Relaxed structures from a DFT study of ZrCp(NMe2)3 adsorbed on bare MgO(100)

They can include metastable forms and reference structures, such as a clean host or a free molecule. Learned potentials proposed many of the starting structures, and made any amorphous part.

A slab (C11H23Mg48N3O48Zr), relaxed in r2SCAN+rVV10 with the first 32 atoms held:
134
Lattice="11.8655 0 0 0 11.8655 0 0 0 28" pbc="T T F"
O 1.464 1.476 5
O 4.431 1.476 5
O 7.397 1.476 5
O 10.364 1.476 5
Mg 2.948 2.96 5.04
Mg 5.915 2.96 5.04
Mg 8.881 2.96 5.04
Mg 11.847 2.96 5.04
O 1.464 4.442 5
O 4.431 4.442 5
O 7.397 4.442 5
O 10.364 4.442 5
Mg 2.948 5.926 5.04
Mg 5.915 5.926 5.04
Mg 8.881 5.926 5.04
Mg 11.847 5.926 5.04
O 1.464 7.408 5
O 4.431 7.408 5
O 7.397 7.408 5
O 10.364 7.408 5
Mg 2.948 8.892 5.04
Mg 5.915 8.892 5.04
Mg 8.881 8.892 5.04
Mg 11.847 8.892 5.04
O 1.464 10.375 5
O 4.431 10.375 5
O 7.397 10.375 5
O 10.364 10.375 5
Mg 2.948 11.859 5.04
Mg 5.915 11.859 5.04
Mg 8.881 11.859 5.04
Mg 11.847 11.859 5.04
Mg 1.46 1.473 7.114
Mg 4.429 1.474 7.114
Mg 7.41 1.491 7.128
Mg 10.35 1.492 7.137
O 2.948 2.951 7.11
O 5.939 2.984 7.142
O 11.844 2.956 7.121
Mg 1.462 4.439 7.108
Mg 4.446 4.454 7.13
Mg 7.409 4.454 7.052
O 2.948 5.926 7.11
O 11.848 5.919 7.112
Mg 1.466 7.411 7.109
Mg 4.447 7.395 7.136
Mg 10.361 7.406 7.116
O 2.95 8.892 7.117
O 5.912 8.889 7.12
O 8.875 8.893 7.112
O 11.856 8.9 7.102
Mg 1.466 10.377 7.112
Mg 4.428 10.37 7.113
Mg 7.395 10.373 7.108
Mg 10.367 10.377 7.109
O 2.948 11.859 7.119
O 5.906 11.858 7.109
O 8.883 11.858 7.109
O 11.847 11.86 7.118
O 8.855 2.987 7.156
Mg 10.341 4.433 7.162
O 5.941 5.9 7.157
O 8.86 5.904 7.172
Mg 7.389 7.386 7.162
O 1.466 1.475 9.239
O 4.427 1.471 9.249
O 7.376 1.472 9.172
O 10.37 1.455 9.247
Mg 5.884 2.929 9.207
Mg 2.94 2.958 9.178
Mg 11.848 2.954 9.191
O 1.471 4.441 9.235
O 4.429 4.418 9.181
Mg 2.942 5.924 9.171
Mg 11.861 5.926 9.178
O 1.468 7.408 9.23
O 4.409 7.416 9.242
O 10.403 7.445 9.165
Mg 2.944 8.891 9.192
Mg 5.91 8.895 9.19
Mg 8.884 8.906 9.179
Mg 11.854 8.897 9.169
O 1.465 10.375 9.236
O 4.431 10.376 9.238
O 7.397 10.382 9.235
O 10.364 10.377 9.231
Mg 2.945 11.855 9.198
Mg 5.913 11.851 9.176
Mg 8.88 11.852 9.169
Mg 11.846 11.855 9.194
O 10.377 4.428 9.255
Mg 8.952 5.995 9.349
O 7.385 7.425 9.254
Mg 8.888 2.91 9.461
Mg 5.867 5.938 9.46
O 7.41 4.462 9.848
H 11.277 6.627 11.398
H 9.707 8.287 11.407
H 7.631 0.794 11.488
H 3.691 4.918 11.52
H 10.851 4.92 11.646
N 9.217 6.253 11.599
H 7.971 7.951 11.57
H 6.445 2.07 11.673
H 4.869 3.639 11.726
H 10.026 1.319 11.833
N 8.464 2.729 11.777
N 5.693 5.597 11.774
H 4.425 7.278 11.766
C 10.601 5.941 11.935
C 8.963 7.654 11.915
C 7.429 1.733 12.019
C 4.618 4.654 12.049
Zr 7.729 4.791 12.07
H 10.505 2.951 12.282
C 5.283 6.882 12.329
H 6.083 7.622 12.255
C 9.696 2.222 12.366
H 10.823 6.071 13.002
H 9.044 7.877 12.985
H 7.332 1.484 13.085
H 4.369 4.615 13.118
H 9.584 1.958 13.428
H 4.983 6.809 13.384
H 9.936 3.936 14.429
C 8.962 4.398 14.424
C 8.705 5.777 14.439
C 7.318 5.978 14.45
H 9.452 6.554 14.446
C 7.715 3.731 14.478
C 6.7 4.703 14.489
H 6.822 6.934 14.483
H 7.569 2.667 14.556
H 5.643 4.511 14.577

A slab (C11H23Mg48N3O48Zr), relaxed in r2SCAN+rVV10 with the first 32 atoms held:
134
Lattice="11.8655 0 0 0 11.8655 0 0 0 28" pbc="T T F"
O 1.464 1.476 5
O 4.431 1.476 5
O 7.397 1.476 5
O 10.364 1.476 5
Mg 2.948 2.96 5.04
Mg 5.915 2.96 5.04
Mg 8.881 2.96 5.04
Mg 11.847 2.96 5.04
O 1.464 4.442 5
O 4.431 4.442 5
O 7.397 4.442 5
O 10.364 4.442 5
Mg 2.948 5.926 5.04
Mg 5.915 5.926 5.04
Mg 8.881 5.926 5.04
Mg 11.847 5.926 5.04
O 1.464 7.408 5
O 4.431 7.408 5
O 7.397 7.408 5
O 10.364 7.408 5
Mg 2.948 8.892 5.04
Mg 5.915 8.892 5.04
Mg 8.881 8.892 5.04
Mg 11.847 8.892 5.04
O 1.464 10.375 5
O 4.431 10.375 5
O 7.397 10.375 5
O 10.364 10.375 5
Mg 2.948 11.859 5.04
Mg 5.915 11.859 5.04
Mg 8.881 11.859 5.04
Mg 11.847 11.859 5.04
O 5.913 0 7.112
Mg 1.454 1.461 7.128
Mg 4.434 1.478 7.115
Mg 7.402 1.479 7.115
Mg 10.377 1.461 7.135
O 2.956 2.959 7.109
O 5.914 2.959 7.119
O 8.879 2.958 7.115
O 11.846 2.959 7.108
Mg 1.467 4.445 7.106
Mg 4.435 4.447 7.113
Mg 7.396 4.441 7.111
Mg 10.36 4.441 7.108
O 2.95 5.928 7.118
O 5.913 5.925 7.115
O 8.872 5.918 7.103
O 11.851 5.925 7.112
Mg 4.416 7.423 7.134
Mg 7.395 7.407 7.11
Mg 10.366 7.412 7.117
O 5.913 8.893 7.111
O 8.879 8.898 7.113
Mg 1.454 10.364 7.052
Mg 4.416 10.364 7.134
Mg 7.399 10.379 7.109
O 2.924 11.833 7.143
O 8.884 11.86 7.121
Mg 1.472 7.432 7.161
O 0.001 8.913 7.172
O 2.921 8.919 7.158
Mg 10.386 10.383 7.163
O 0.007 11.829 7.159
Mg 2.98 0.026 9.21
O 1.491 1.48 9.173
O 4.437 1.483 9.25
O 7.397 1.477 9.239
O 10.356 1.5 9.232
Mg 2.949 2.967 9.177
Mg 5.918 2.964 9.198
Mg 8.882 2.963 9.19
Mg 11.848 2.965 9.167
O 1.466 4.436 9.233
O 4.432 4.443 9.237
O 7.397 4.443 9.235
O 10.364 4.44 9.23
Mg 2.951 5.922 9.185
Mg 5.919 5.927 9.189
Mg 8.873 5.92 9.17
Mg 11.843 5.91 9.177
O 1.476 7.393 9.246
O 4.455 7.401 9.232
O 7.394 7.41 9.232
O 10.324 7.373 9.169
Mg 5.919 8.895 9.174
Mg 8.865 8.891 9.181
O 4.433 10.402 9.195
O 7.391 10.377 9.235
Mg 5.922 11.86 9.183
Mg 8.879 11.863 9.192
O 10.348 10.383 9.264
Mg 11.772 8.82 9.353
Mg 11.836 0.042 9.452
Mg 2.991 8.877 9.458
O 1.452 10.357 9.849
H 11.014 6.509 11.402
H 1.042 2.205 11.494
H 0.896 6.814 11.482
H 9.481 8.141 11.457
H 4.173 7.312 11.563
N 11.541 8.528 11.624
H 5.181 9.713 11.616
N 0.302 0.221 11.729
H 2.281 0.985 11.711
H 10.532 1.546 11.721
N 3.132 9.136 11.756
H 9.884 9.83 11.823
H 4.053 11.046 11.781
C 11.796 7.115 11.886
C 1.268 1.269 12.024
C 10.164 8.796 12.022
Zr 1.128 10.043 12.059
C 4.239 10.015 12.1
H 10.11 11.741 12.057
C 10.868 0.64 12.243
C 3.466 7.799 12.248
H 2.583 7.163 12.325
H 11.759 6.864 12.953
H 1.316 1.515 13.094
H 9.991 8.578 13.085
H 3.942 7.82 13.238
H 4.428 10.02 13.185
H 10.863 0.856 13.32
C 11.738 10.185 14.419
H 10.663 10.275 14.436
C 2.089 10.731 14.398
C 0.783 11.252 14.422
H 3.001 11.309 14.421
H 0.527 0.43 14.458
H 0.216 7.988 14.518
H 2.801 8.627 14.518
C 0.621 8.985 14.457
C 1.981 9.319 14.451

A slab (C11H23Mg48N3O48Zr), relaxed in r2SCAN+rVV10 with the first 32 atoms held:
134
Lattice="11.8655 0 0 0 11.8655 0 0 0 28" pbc="T T F"
O 1.464 1.476 5
O 4.431 1.476 5
O 7.397 1.476 5
O 10.364 1.476 5
Mg 2.948 2.96 5.04
Mg 5.915 2.96 5.04
Mg 8.881 2.96 5.04
Mg 11.847 2.96 5.04
O 1.464 4.442 5
O 4.431 4.442 5
O 7.397 4.442 5
O 10.364 4.442 5
Mg 2.948 5.926 5.04
Mg 5.915 5.926 5.04
Mg 8.881 5.926 5.04
Mg 11.847 5.926 5.04
O 1.464 7.408 5
O 4.431 7.408 5
O 7.397 7.408 5
O 10.364 7.408 5
Mg 2.948 8.892 5.04
Mg 5.915 8.892 5.04
Mg 8.881 8.892 5.04
Mg 11.847 8.892 5.04
O 1.464 10.375 5
O 4.431 10.375 5
O 7.397 10.375 5
O 10.364 10.375 5
Mg 2.948 11.859 5.04
Mg 5.915 11.859 5.04
Mg 8.881 11.859 5.04
Mg 11.847 11.859 5.04
O 8.904 0.019 7.143
Mg 4.429 1.473 7.109
Mg 7.412 1.488 7.133
Mg 10.375 1.488 7.052
O 2.949 2.953 7.113
O 5.915 2.959 7.111
Mg 1.463 4.44 7.116
Mg 4.433 4.445 7.109
Mg 7.412 4.428 7.135
O 2.956 5.934 7.102
O 5.915 5.926 7.115
O 8.877 5.923 7.118
O 11.842 5.927 7.112
Mg 1.468 7.411 7.108
Mg 4.433 7.411 7.111
Mg 7.394 7.404 7.113
Mg 10.361 7.406 7.107
O 2.949 8.894 7.115
O 5.914 8.893 7.119
O 8.872 8.892 7.108
O 11.848 8.892 7.108
Mg 1.451 10.391 7.135
Mg 4.426 10.373 7.115
Mg 7.395 10.373 7.115
Mg 10.375 10.391 7.128
O 2.945 11.857 7.121
O 5.915 11.851 7.112
O 11.822 0.022 7.159
Mg 1.443 1.469 7.163
O 8.907 2.932 7.157
O 11.827 2.938 7.172
Mg 10.356 4.42 7.16
O 4.438 1.475 9.236
O 7.396 1.451 9.193
Mg 2.963 2.961 9.181
Mg 5.909 2.957 9.174
O 4.434 4.442 9.232
O 1.504 4.479 9.168
O 7.373 4.45 9.235
O 10.35 4.459 9.245
Mg 2.954 5.932 9.17
Mg 5.91 5.925 9.19
Mg 8.876 5.929 9.185
Mg 11.85 5.941 9.177
O 1.464 7.412 9.229
O 4.431 7.409 9.235
O 7.397 7.409 9.237
O 10.363 7.416 9.233
Mg 2.947 8.889 9.191
Mg 5.91 8.888 9.198
Mg 8.879 8.884 9.176
Mg 11.846 8.887 9.167
O 1.472 10.353 9.236
O 4.431 10.374 9.239
O 7.392 10.369 9.25
O 10.338 10.372 9.172
Mg 8.849 11.827 9.21
Mg 2.949 11.855 9.192
Mg 5.906 11.857 9.182
O 1.481 1.468 9.264
Mg 0.054 3.032 9.352
Mg 8.837 2.973 9.459
Mg 11.857 11.811 9.454
O 10.378 1.496 9.848
H 2.34 3.738 11.449
H 0.777 5.356 11.402
H 10.9 5.017 11.479
H 10.746 9.655 11.486
H 6.663 2.051 11.59
N 0.285 3.327 11.616
H 7.558 4.46 11.61
H 1.272 10.303 11.74
H 9.518 10.885 11.695
N 11.503 11.63 11.739
H 7.822 0.75 11.787
H 1.954 2.04 11.79
N 8.689 2.688 11.768
C 0.005 4.734 11.883
C 1.665 3.069 12.007
C 10.524 10.591 12.018
H 1.687 0.1 12.123
C 7.602 1.778 12.095
Zr 10.703 1.813 12.065
C 8.312 4.008 12.27
H 9.166 4.686 12.307
C 0.924 11.198 12.273
H 0.035 4.985 12.95
H 1.842 3.27 13.073
H 10.462 10.341 13.086
H 7.392 1.774 13.175
H 7.877 3.967 13.278
H 0.898 10.958 13.345
C 10.99 0.618 14.434
C 9.741 1.261 14.444
H 1.197 1.409 14.387
C 0.134 1.596 14.398
C 11.369 2.858 14.448
H 8.78 0.773 14.503
C 9.983 2.659 14.472
H 9.239 3.433 14.549
H 0.005 3.811 14.489
H 11.147 11.421 14.474

A slab (C11H23Mg48N3O48Zr), relaxed in r2SCAN+rVV10 with the first 32 atoms held:
134
Lattice="11.8655 0 0 0 11.8655 0 0 0 28" pbc="T T F"
O 1.464 1.476 5
O 4.431 1.476 5
O 7.397 1.476 5
O 10.364 1.476 5
Mg 2.948 2.96 5.04
Mg 5.915 2.96 5.04
Mg 8.881 2.96 5.04
Mg 11.847 2.96 5.04
O 1.464 4.442 5
O 4.431 4.442 5
O 7.397 4.442 5
O 10.364 4.442 5
Mg 2.948 5.926 5.04
Mg 5.915 5.926 5.04
Mg 8.881 5.926 5.04
Mg 11.847 5.926 5.04
O 1.464 7.408 5
O 4.431 7.408 5
O 7.397 7.408 5
O 10.364 7.408 5
Mg 2.948 8.892 5.04
Mg 5.915 8.892 5.04
Mg 8.881 8.892 5.04
Mg 11.847 8.892 5.04
O 1.464 10.375 5
O 4.431 10.375 5
O 7.397 10.375 5
O 10.364 10.375 5
Mg 2.948 11.859 5.04
Mg 5.915 11.859 5.04
Mg 8.881 11.859 5.04
Mg 11.847 11.859 5.04
Mg 1.456 1.468 7.123
Mg 4.431 1.48 7.109
Mg 7.406 1.469 7.125
Mg 10.363 1.452 7.137
O 2.948 2.966 7.115
O 5.915 2.965 7.116
O 8.889 2.954 7.126
O 11.839 2.954 7.124
Mg 1.465 4.443 7.116
Mg 4.431 4.445 7.116
Mg 7.398 4.442 7.118
Mg 10.364 4.441 7.117
O 2.947 5.925 7.121
O 5.915 5.925 7.122
O 8.879 5.925 7.119
O 11.849 5.926 7.118
Mg 1.465 7.412 7.116
Mg 4.431 7.408 7.114
Mg 7.397 7.411 7.117
Mg 10.364 7.412 7.115
O 2.95 8.889 7.114
O 5.911 8.888 7.112
O 8.883 8.89 7.12
O 11.845 8.891 7.122
Mg 1.456 10.383 7.124
Mg 4.431 10.375 7.109
Mg 7.405 10.382 7.122
Mg 10.364 10.392 7.147
O 2.952 11.861 7.11
O 5.91 11.862 7.111
O 8.886 11.862 7.143
O 11.841 11.863 7.143
O 1.475 1.493 9.212
O 4.43 1.48 9.234
O 7.386 1.493 9.22
Mg 2.95 2.961 9.185
Mg 5.911 2.961 9.185
Mg 8.879 2.954 9.19
Mg 11.856 2.953 9.181
O 4.431 4.445 9.241
O 10.366 4.444 9.224
Mg 2.948 5.929 9.199
Mg 5.914 5.929 9.2
Mg 8.883 5.928 9.196
Mg 11.846 5.93 9.19
O 1.465 7.41 9.242
O 4.431 7.41 9.238
O 7.397 7.409 9.242
O 10.364 7.404 9.241
Mg 2.952 8.894 9.184
Mg 5.909 8.894 9.181
Mg 8.88 8.888 9.192
Mg 11.848 8.89 9.193
O 1.486 10.37 9.213
O 4.431 10.378 9.234
O 7.374 10.366 9.206
Mg 2.953 11.863 9.173
Mg 5.908 11.864 9.176
O 1.461 4.444 9.251
O 7.4 4.443 9.254
O 10.364 10.36 9.272
Mg 8.852 11.845 9.327
Mg 0.003 11.853 9.335
O 10.361 1.475 9.357
H 11.294 3.757 11.403
H 7.769 9.777 11.433
H 8.623 3.492 11.535
H 1.197 9.979 11.461
H 6.431 11.59 11.518
H 2.379 0.1 11.563
H 7.064 1.36 11.794
H 1.565 1.644 11.839
H 9.474 9.802 11.902
N 8.502 11.687 11.918
N 0.299 11.823 11.936
H 11.38 9.853 11.992
C 7.148 0.321 12.106
C 1.588 0.599 12.145
C 8.496 10.235 12.116
C 10.747 3.331 12.23
C 0.454 10.382 12.16
C 9.342 3.198 12.291
Zr 10.293 0.764 12.532
H 8.223 9.958 13.142
H 6.812 0.229 13.15
H 1.915 0.538 13.195
H 0.782 10.158 13.183
C 11.278 2.932 13.478
C 9.004 2.724 13.58
H 0.458 2.923 13.749
H 8.007 2.514 13.94
C 10.199 2.569 14.315
N 10.331 11.552 14.313
H 8.239 11.529 14.56
H 0.55 11.709 14.582
C 9.154 11.423 15.143
C 11.508 11.509 15.152
H 10.276 2.228 15.336
H 9.123 10.444 15.642
H 11.622 10.527 15.633
H 9.129 0.32 15.941
H 11.459 0.389 15.966
